Relaxed structures: P-4m2 InGaSb2(100) [zincblende (110)] on I4/mmm Sr4P2O(001)

5 cells of InGaSb2(100) on 6 of Sr4P2O(001), with [02-1] along [2-10]; the film is strained by +0.7% and −3.5% in the plane and +0.6% along its normal. The learned potential PET-MAD placed the film on the substrate, for up to three pairs of terminations. DFT then relaxed up to 6 Å on each side of the interface, with the rest of the substrate held and the rest of the film rigid, and the same atoms of each slab alone.

The interface (25 Ga, 25 In, 18 O, 36 P, 50 Sb and 72 Sr atoms), relaxed in r2SCAN+rVV10:
226
Lattice="4.796 9.592 0 -9.592 9.592 0 0 0 57.6" pbc="T T F"
Sr 0.003 0.01 6.531
Sr -4.793 4.805 6.531
Sr 0.003 4.805 6.531
Sr -4.793 9.601 6.531
Sr 0.003 9.601 6.531
Sr -4.793 14.397 6.531
P -2.405 7.189 7.097
P 2.391 7.189 7.097
P -7.2 11.985 7.097
P -2.404 11.985 7.097
P 2.391 11.985 7.097
P -2.405 16.781 7.097
O -0.001 4.795 9.123
O -4.797 9.591 9.123
O -0.001 9.591 9.123
O 4.795 9.591 9.123
O -4.797 14.387 9.123
O -0.001 14.387 9.123
Sr -0.003 2.398 9.243
Sr -2.399 4.796 9.24
Sr 2.397 4.796 9.24
Sr -4.799 7.194 9.243
Sr -0.003 7.194 9.243
Sr -7.195 9.592 9.24
Sr -2.399 9.592 9.24
Sr 2.397 9.592 9.24
Sr -4.799 11.99 9.243
Sr -0.003 11.99 9.243
Sr -2.399 14.388 9.24
Sr -4.799 16.786 9.243
P -2.398 2.398 11.451
P -7.194 7.194 11.451
P -2.398 7.194 11.451
P 2.398 7.194 11.451
P -7.194 11.99 11.451
P -2.398 11.99 11.451
Sr 0 0 12.087
Sr -4.796 4.796 12.087
Sr 0 4.796 12.087
Sr -4.796 9.592 12.087
Sr 0 9.592 12.087
Sr -4.796 14.388 12.087
Sr -2.398 2.398 14.479
Sr -7.194 7.194 14.479
Sr -2.398 7.194 14.479
Sr 2.398 7.194 14.479
Sr -7.194 11.99 14.479
Sr -2.398 11.99 14.479
P 0 0 15.115
P -4.796 4.796 15.115
P 0 4.796 15.115
P -4.796 9.592 15.115
P 0 9.592 15.115
P -4.796 14.388 15.115
O -2.398 2.398 17.27
Sr 0 2.398 17.27
Sr -2.398 4.796 17.27
Sr 2.398 4.796 17.27
O -7.194 7.194 17.27
Sr -4.796 7.194 17.27
O -2.398 7.194 17.27
Sr 0 7.194 17.27
O 2.398 7.194 17.27
Sr -7.194 9.592 17.27
Sr -2.398 9.592 17.27
Sr 2.398 9.592 17.27
O -7.194 11.99 17.27
Sr -4.796 11.99 17.27
O -2.398 11.99 17.27
Sr 0 11.99 17.27
Sr -2.398 14.388 17.27
Sr -4.796 16.786 17.27
P 0 0 19.425
P -4.796 4.796 19.425
P 0 4.796 19.425
P -4.796 9.592 19.425
P 0 9.592 19.425
P -4.796 14.388 19.425
Sr -2.398 2.398 20.061
Sr -7.194 7.194 20.061
Sr -2.398 7.194 20.061
Sr 2.398 7.194 20.061
Sr -7.194 11.99 20.061
Sr -2.398 11.99 20.061
Sr 0 0 22.453
Sr -4.796 4.796 22.453
Sr 0 4.796 22.453
Sr -4.796 9.592 22.453
Sr 0 9.592 22.453
Sr -4.796 14.388 22.453
P -2.398 2.398 23.089
P -7.194 7.194 23.089
P -2.398 7.194 23.089
P 2.398 7.194 23.089
P -7.194 11.99 23.089
P -2.398 11.99 23.089
O -0.015 14.348 24.932
O -0.011 0.017 25.079
Sr 0.03 2.39 25.107
Sr -0.097 7.156 25.14
Sr -7.196 9.587 25.08
Sr -4.81 12.027 25.14
Sr -4.765 7.161 25.222
O -4.789 9.615 25.176
Sr -7.169 14.399 25.217
Sr -2.455 4.772 25.337
O 0.026 4.792 25.337
Sr -2.418 9.566 25.269
Sr 2.4 9.581 25.259
Sr -4.717 16.829 25.326
O -4.784 14.42 25.389
Sr -2.349 14.468 25.389
O -0.015 9.559 25.474
Sr -0.047 12.012 25.467
P -2.281 2.337 27.237
P -7.088 7.404 27.242
P -7.217 11.962 27.238
P -2.362 7.104 27.344
P 2.614 7.379 27.641
P -2.722 11.991 27.568
Sr -5.055 9.8 27.8
Sr 0.143 4.539 27.977
Sr -0.1 9.04 28.041
Sr -9.324 9.82 28.144
Sr -4.88 14.294 28.079
Sr -4.838 6.183 29.06
In 1.674 12.008 29.572
In -2.896 11.608 30.149
In 3.401 7.429 30.247
Sb -3.314 16.485 30.453
Sb -0.694 2.775 30.741
Sb -7.102 14.445 30.653
Sb -4.065 8.992 30.767
Sb -0.358 10.687 30.812
In -6.794 9.227 31.194
In -0.118 5.421 31.395
Sb -4.798 5.217 32.469
Sb -3.751 12.986 32.601
Sb 2.933 8.988 32.704
Ga -2.606 15.405 32.823
Ga -6.357 13.343 32.927
Sb -1.063 7.361 33.044
Ga -3.73 7.562 33
Ga -0.679 1.724 33.126
Ga 0.406 9.61 33.058
Sb -7.652 11.031 33.082
In 0.658 13.523 34.916
In -3.077 11.534 34.962
In -0.174 5.639 35.125
In 3.647 7.603 35.06
Sb -7.046 14.643 35.135
Sb -3.252 16.515 35.143
Sb -1.441 3.16 35.184
Sb -4.153 8.959 35.189
In -6.862 9.414 35.215
Sb -0.358 10.919 35.199
Ga -0.663 1.83 37.347
Sb -4.774 5.257 37.347
Sb -0.938 7.175 37.347
Ga -3.541 7.585 37.347
Sb 2.899 9.094 37.347
Ga 0.296 9.503 37.347
Sb -7.652 11.012 37.347
Sb -3.815 12.93 37.347
Ga -6.418 13.34 37.347
Ga -2.582 15.259 37.347
Sb -1.314 3.136 39.583
Sb 2.523 5.055 39.583
In -0.188 5.676 39.583
In 3.648 7.595 39.583
Sb -4.191 8.891 39.583
In -6.903 9.513 39.583
Sb -0.355 10.81 39.583
In -3.066 11.432 39.583
In 0.771 13.35 39.583
Sb -3.232 16.565 39.583
Ga -0.663 1.83 41.819
Sb -4.774 5.257 41.818
Sb -0.938 7.175 41.818
Ga -3.541 7.585 41.819
Sb 2.899 9.094 41.818
Ga 0.296 9.503 41.819
Sb -7.652 11.012 41.818
Sb -3.815 12.93 41.818
Ga -6.418 13.34 41.819
Ga -2.582 15.259 41.819
Sb -1.314 3.136 44.054
Sb 2.523 5.055 44.054
In -0.188 5.676 44.055
In 3.648 7.595 44.055
Sb -4.191 8.891 44.054
In -6.903 9.513 44.055
Sb -0.355 10.81 44.054
In -3.066 11.432 44.055
In 0.771 13.35 44.055
Sb -3.232 16.565 44.054
Ga -0.663 1.83 46.291
Sb -4.774 5.257 46.29
Sb -0.938 7.175 46.29
Ga -3.541 7.585 46.291
Sb 2.899 9.094 46.29
Ga 0.296 9.503 46.291
Sb -7.652 11.012 46.29
Sb -3.815 12.93 46.29
Ga -6.418 13.34 46.291
Ga -2.582 15.259 46.291
Sb -1.336 3.184 48.464
Sb 2.5 5.102 48.464
Sb -4.214 8.939 48.464
Sb -0.377 10.857 48.464
Sb -3.255 16.612 48.464
In -0.223 5.755 48.637
In 3.614 7.673 48.637
In -6.938 9.591 48.637
In -3.101 11.51 48.637
In 0.736 13.428 48.637
Ga -0.463 1.431 50.201
Ga -3.34 7.186 50.201
Ga 0.497 9.104 50.201
Ga -6.218 12.941 50.201
Ga -2.381 14.859 50.201
Sb -4.708 5.129 51.09
Sb -0.871 7.047 51.09
Sb 2.965 8.965 51.09
Sb -7.586 10.884 51.09
Sb -3.749 12.802 51.09

The strained slab of P-4m2 InGaSb2(100) [zincblende (110)] alone (25 Ga, 25 In and 50 Sb atoms), relaxed in r2SCAN+rVV10:
100
Lattice="4.796 9.592 0 -9.592 9.592 0 0 0 34.56" pbc="T T F"
Sb -1.2 2.911 6.944
Sb -4.076 8.667 6.942
Sb -0.24 10.585 6.943
Sb -6.954 14.422 6.944
Sb -3.117 16.341 6.944
In 0.029 5.248 7.716
In -6.684 9.087 7.713
In -2.848 11.005 7.715
In 0.989 12.923 7.716
In -5.725 16.759 7.717
Ga -0.672 1.869 9.345
Ga -3.549 7.626 9.343
Ga 0.288 9.544 9.344
Ga -6.426 13.38 9.344
Ga -2.589 15.3 9.344
Sb -4.776 5.285 9.415
Sb -0.94 7.203 9.415
Sb 2.896 9.121 9.415
Sb -7.654 11.039 9.413
Sb -3.816 12.959 9.415
Sb -1.299 3.123 11.638
In -0.178 5.675 11.647
In 3.658 7.593 11.646
Sb -4.177 8.878 11.638
In -6.892 9.512 11.646
Sb -0.34 10.797 11.638
In -3.055 11.43 11.647
In 0.781 13.349 11.647
Sb -7.054 14.634 11.636
Sb -3.218 16.553 11.639
Ga -0.657 1.828 13.875
Sb -4.768 5.255 13.874
Sb -0.931 7.173 13.874
Ga -3.534 7.583 13.875
Sb 2.905 9.092 13.874
Ga 0.302 9.502 13.875
Sb -7.646 11.01 13.874
Sb -3.809 12.928 13.874
Ga -6.412 13.338 13.875
Ga -2.575 15.257 13.875
Sb -1.307 3.134 16.11
In -0.182 5.675 16.11
In 3.655 7.593 16.11
Sb -4.185 8.889 16.11
In -6.896 9.511 16.11
Sb -0.348 10.808 16.11
In -3.06 11.43 16.11
In 0.777 13.348 16.11
Sb -7.063 14.645 16.11
Sb -3.226 16.563 16.11
Ga -0.657 1.828 18.346
Sb -4.768 5.255 18.346
Sb -0.931 7.173 18.346
Ga -3.534 7.583 18.346
Sb 2.905 9.092 18.346
Ga 0.302 9.502 18.346
Sb -7.646 11.01 18.346
Sb -3.809 12.928 18.346
Ga -6.412 13.338 18.346
Ga -2.575 15.257 18.346
Sb -1.307 3.134 20.582
In -0.182 5.675 20.582
In 3.655 7.593 20.582
Sb -4.185 8.889 20.582
In -6.896 9.511 20.582
Sb -0.348 10.808 20.582
In -3.06 11.43 20.582
In 0.777 13.348 20.582
Sb -7.063 14.645 20.582
Sb -3.226 16.563 20.582
Ga -0.657 1.828 22.818
Sb -4.768 5.255 22.817
Sb -0.931 7.173 22.817
Ga -3.534 7.583 22.818
Sb 2.905 9.092 22.817
Ga 0.302 9.502 22.818
Sb -7.646 11.01 22.817
Sb -3.809 12.928 22.817
Ga -6.412 13.338 22.818
Ga -2.575 15.257 22.818
Sb -1.33 3.182 24.992
Sb 2.507 5.1 24.992
Sb -4.208 8.937 24.992
Sb -0.371 10.855 24.992
Sb -3.248 16.61 24.992
In -0.217 5.753 25.165
In 3.62 7.671 25.165
In -6.931 9.589 25.165
In -3.094 11.508 25.165
In 0.742 13.426 25.165
Ga -0.456 1.429 26.729
Ga -3.334 7.184 26.729
Ga 0.503 9.102 26.729
Ga -6.211 12.939 26.729
Ga -2.375 14.857 26.729
Sb -4.702 5.127 27.618
Sb -0.865 7.045 27.618
Sb 2.972 8.963 27.618
Sb -7.579 10.882 27.618
Sb -3.743 12.8 27.618

The interface (25 Ga, 25 In, 18 O, 36 P, 50 Sb and 72 Sr atoms), relaxed in r2SCAN+rVV10:
226
Lattice="4.796 9.592 0 -9.592 9.592 0 0 0 60.48" pbc="T T F"
Sr 0.003 0.01 7.927
Sr -4.793 4.805 7.927
Sr 0.003 4.805 7.927
Sr -4.793 9.601 7.927
Sr 0.003 9.601 7.927
Sr -4.793 14.397 7.927
P -2.405 7.189 8.493
P 2.391 7.189 8.493
P -7.2 11.985 8.493
P -2.404 11.985 8.493
P 2.391 11.985 8.493
P -2.405 16.781 8.493
O -0.001 4.795 10.519
O -4.797 9.591 10.519
O -0.001 9.591 10.519
O 4.795 9.591 10.519
O -4.797 14.387 10.519
O -0.001 14.387 10.519
Sr -0.003 2.398 10.639
Sr -2.399 4.796 10.636
Sr 2.397 4.796 10.636
Sr -4.799 7.194 10.639
Sr -0.003 7.194 10.639
Sr -7.195 9.592 10.636
Sr -2.399 9.592 10.636
Sr 2.397 9.592 10.636
Sr -4.799 11.99 10.639
Sr -0.003 11.99 10.639
Sr -2.399 14.388 10.636
Sr -4.799 16.786 10.639
P -2.398 2.398 12.847
P -7.194 7.194 12.847
P -2.398 7.194 12.847
P 2.398 7.194 12.847
P -7.194 11.99 12.847
P -2.398 11.99 12.847
Sr 0 0 13.483
Sr -4.796 4.796 13.483
Sr 0 4.796 13.483
Sr -4.796 9.592 13.483
Sr 0 9.592 13.483
Sr -4.796 14.388 13.483
Sr -2.398 2.398 15.875
Sr -7.194 7.194 15.875
Sr -2.398 7.194 15.875
Sr 2.398 7.194 15.875
Sr -7.194 11.99 15.875
Sr -2.398 11.99 15.875
P 0 0 16.511
P -4.796 4.796 16.511
P 0 4.796 16.511
P -4.796 9.592 16.511
P 0 9.592 16.511
P -4.796 14.388 16.511
O -2.398 2.398 18.666
Sr 0 2.398 18.666
Sr -2.398 4.796 18.666
Sr 2.398 4.796 18.666
O -7.194 7.194 18.666
Sr -4.796 7.194 18.666
O -2.398 7.194 18.666
Sr 0 7.194 18.666
O 2.398 7.194 18.666
Sr -7.194 9.592 18.666
Sr -2.398 9.592 18.666
Sr 2.398 9.592 18.666
O -7.194 11.99 18.666
Sr -4.796 11.99 18.666
O -2.398 11.99 18.666
Sr 0 11.99 18.666
Sr -2.398 14.388 18.666
Sr -4.796 16.786 18.666
P 0 0 20.821
P -4.796 4.796 20.821
P 0 4.796 20.821
P -4.796 9.592 20.821
P 0 9.592 20.821
P -4.796 14.388 20.821
Sr -2.398 2.398 21.457
Sr -7.194 7.194 21.457
Sr -2.398 7.194 21.457
Sr 2.398 7.194 21.457
Sr -7.194 11.99 21.457
Sr -2.398 11.99 21.457
Sr 0 0 23.849
Sr -4.796 4.796 23.849
Sr 0 4.796 23.849
Sr -4.796 9.592 23.849
Sr 0 9.592 23.849
Sr -4.796 14.388 23.849
P -2.398 2.398 24.485
P -7.194 7.194 24.485
P -2.398 7.194 24.485
P 2.398 7.194 24.485
P -7.194 11.99 24.485
P -2.398 11.99 24.485
O 0.001 9.617 26.363
O -4.806 19.144 26.362
Sr -2.389 4.755 26.521
Sr -0.042 7.244 26.485
Sr 0.056 2.375 26.641
O 0.014 4.819 26.616
Sr -4.724 7.183 26.596
Sr -2.383 9.625 26.581
Sr -4.84 11.972 26.564
Sr -7.244 9.566 26.712
O -4.813 9.58 26.663
Sr 2.404 9.722 26.702
Sr 0.016 11.972 26.708
Sr -7.189 14.388 26.715
Sr -2.408 14.35 26.687
O -0.009 14.388 26.8
Sr -4.896 16.838 27.019
O -4.788 14.39 27.056
P -2.258 2.579 28.722
P -2.429 7.191 28.703
P 1.953 7.454 28.704
P -2.352 11.881 28.748
P -7.134 11.929 28.775
P -6.998 7.077 28.981
Sr -0.224 5.072 29.251
Sr -4.681 9.548 29.336
Sr -4.566 4.77 29.414
Sr -4.649 13.717 29.564
Sr -0.426 9.443 29.728
Sr 0.034 1.23 30.345
Sb 3.084 6.612 30.758
Sb -7.296 8.173 31.258
Sb 0.695 11.795 31.996
Sb -2.914 9.756 32.127
Sb -0.119 3.943 32.279
Ga -4.814 17.177 32.608
Ga 1.594 5.896 32.849
Ga -2.62 4.19 32.901
Ga -1.794 12.004 32.887
Ga -5.448 9.444 32.998
In -5.554 14.765 33.975
In -6.25 6.908 34.069
Sb -6.065 11.744 34.285
Sb 0.506 7.767 34.43
Sb 4.3 9.644 34.356
In 1.581 10.363 34.358
Sb -2.759 13.934 34.382
In -2.219 8.346 34.456
In 0.783 2.537 34.56
Sb -3.604 5.928 34.551
Sb -0.162 4.219 36.62
Sb -6.915 8.098 36.59
Sb -3.041 9.992 36.609
Ga -5.658 10.449 36.613
Sb 0.722 11.87 36.594
Ga -1.905 12.406 36.568
Sb -5.917 15.71 36.627
Ga -2.792 4.571 36.711
Ga 1.099 6.568 36.712
Ga -4.74 18.051 36.682
In 0.558 2.749 38.877
Sb -3.445 5.964 38.877
In -6.156 6.586 38.877
Sb 0.392 7.882 38.877
In -2.32 8.504 38.877
Sb 4.228 9.801 38.877
In 1.517 10.422 38.877
Sb -6.323 11.719 38.877
Sb -2.486 13.637 38.877
In -5.197 14.259 38.877
Sb -0.191 4.248 41.113
Ga -2.795 4.657 41.113
Ga 1.042 6.576 41.113
Sb -6.906 8.084 41.113
Sb -3.069 10.003 41.113
Ga -5.672 10.413 41.113
Sb 0.768 11.921 41.113
Ga -1.835 12.331 41.113
Sb -5.946 15.758 41.113
Ga -4.713 18.086 41.113
In 0.558 2.749 43.349
Sb -3.445 5.964 43.349
In -6.156 6.586 43.349
Sb 0.392 7.882 43.349
In -2.32 8.504 43.349
Sb 4.228 9.801 43.349
In 1.517 10.422 43.349
Sb -6.323 11.719 43.349
Sb -2.486 13.637 43.349
In -5.197 14.259 43.349
Sb -0.191 4.248 45.584
Ga -2.795 4.657 45.585
Ga 1.042 6.576 45.585
Sb -6.906 8.084 45.584
Sb -3.069 10.003 45.584
Ga -5.672 10.413 45.585
Sb 0.768 11.921 45.584
Ga -1.835 12.331 45.585
Sb -5.946 15.758 45.584
Ga -4.713 18.086 45.585
In 0.558 2.749 47.821
Sb -3.445 5.964 47.82
In -6.156 6.586 47.821
Sb 0.392 7.882 47.82
In -2.32 8.504 47.821
Sb 4.228 9.801 47.82
In 1.517 10.422 47.821
Sb -6.323 11.719 47.82
Sb -2.486 13.637 47.82
In -5.197 14.259 47.821
Sb -0.207 4.287 50.046
Sb -6.921 8.124 50.046
Sb -3.084 10.042 50.046
Sb 0.752 11.961 50.046
Sb -5.962 15.797 50.046
Ga -2.816 4.711 50.114
Ga 1.021 6.63 50.114
Ga -5.694 10.466 50.114
Ga -1.857 12.385 50.114
Ga -4.734 18.14 50.114
In 0.763 2.334 51.747
In -5.951 6.171 51.747
In -2.115 8.089 51.747
In 1.722 10.008 51.747
In -4.992 13.844 51.747
Sb -3.343 5.751 52.517
Sb 0.493 7.669 52.517
Sb 4.33 9.588 52.517
Sb -6.221 11.506 52.517
Sb -2.384 13.424 52.517

The strained slab of P-4m2 InGaSb2(100) [zincblende (110)] alone (25 Ga, 25 In and 50 Sb atoms), relaxed in r2SCAN+rVV10:
100
Lattice="4.796 9.592 0 -9.592 9.592 0 0 0 34.56" pbc="T T F"
Sb -0.134 4.129 6.934
Sb -6.848 7.965 6.934
Sb -3.011 9.885 6.934
Sb 0.827 11.801 6.932
Sb -5.888 15.638 6.932
Ga -2.597 4.258 7.84
Ga 1.242 6.177 7.84
Ga -5.474 10.014 7.84
Ga -1.635 11.933 7.84
Ga -4.515 17.687 7.84
In 0.532 2.803 9.361
In -6.182 6.64 9.361
In -2.346 8.558 9.361
In 1.491 10.477 9.36
In -5.223 14.314 9.36
Sb -3.469 6.009 9.598
Sb 0.367 7.927 9.598
Sb 4.204 9.846 9.598
Sb -6.347 11.765 9.598
Sb -2.511 13.683 9.598
Sb -0.189 4.236 11.703
Sb -6.903 8.073 11.703
Sb -3.066 9.991 11.703
Sb 0.771 11.909 11.703
Sb -5.944 15.746 11.703
Ga -2.796 4.656 11.795
Ga 1.041 6.575 11.795
Ga -5.674 10.411 11.795
Ga -1.837 12.33 11.795
Ga -4.715 18.085 11.795
In 0.544 2.768 13.987
Sb -3.459 5.983 13.987
In -6.17 6.605 13.987
Sb 0.378 7.901 13.987
In -2.333 8.523 13.987
Sb 4.215 9.819 13.987
In 1.504 10.441 13.987
Sb -6.336 11.738 13.987
Sb -2.499 13.656 13.987
In -5.211 14.278 13.987
Sb -0.205 4.267 16.223
Ga -2.808 4.676 16.223
Ga 1.029 6.595 16.223
Sb -6.919 8.103 16.223
Sb -3.082 10.022 16.223
Ga -5.686 10.432 16.223
Sb 0.754 11.94 16.223
Ga -1.849 12.35 16.223
Sb -5.96 15.777 16.223
Ga -4.726 18.105 16.223
In 0.544 2.768 18.459
Sb -3.459 5.983 18.459
In -6.17 6.605 18.459
Sb 0.378 7.901 18.459
In -2.333 8.523 18.459
Sb 4.215 9.819 18.459
In 1.504 10.441 18.459
Sb -6.336 11.738 18.459
Sb -2.499 13.656 18.459
In -5.211 14.278 18.459
Sb -0.205 4.267 20.694
Ga -2.808 4.676 20.695
Ga 1.029 6.595 20.695
Sb -6.919 8.103 20.694
Sb -3.082 10.022 20.694
Ga -5.686 10.432 20.695
Sb 0.754 11.94 20.694
Ga -1.849 12.35 20.695
Sb -5.96 15.777 20.694
Ga -4.726 18.105 20.695
In 0.544 2.768 22.93
Sb -3.459 5.983 22.93
In -6.17 6.605 22.93
Sb 0.378 7.901 22.93
In -2.333 8.523 22.93
Sb 4.215 9.819 22.93
In 1.504 10.441 22.93
Sb -6.336 11.738 22.93
Sb -2.499 13.656 22.93
In -5.211 14.278 22.93
Sb -0.22 4.306 25.156
Ga -2.83 4.73 25.224
Ga 1.007 6.648 25.224
Sb -6.935 8.143 25.156
Sb -3.098 10.061 25.156
Ga -5.707 10.485 25.224
Sb 0.739 11.98 25.156
Ga -1.871 12.404 25.224
Sb -5.975 15.816 25.156
Ga -4.748 18.159 25.224
In 0.75 2.353 26.857
In -5.965 6.19 26.857
In -2.128 8.108 26.857
In 1.709 10.027 26.857
In -5.006 13.863 26.857
Sb -3.357 5.77 27.627
Sb 0.48 7.688 27.627
Sb 4.317 9.607 27.627
Sb -6.234 11.525 27.627
Sb -2.398 13.443 27.627
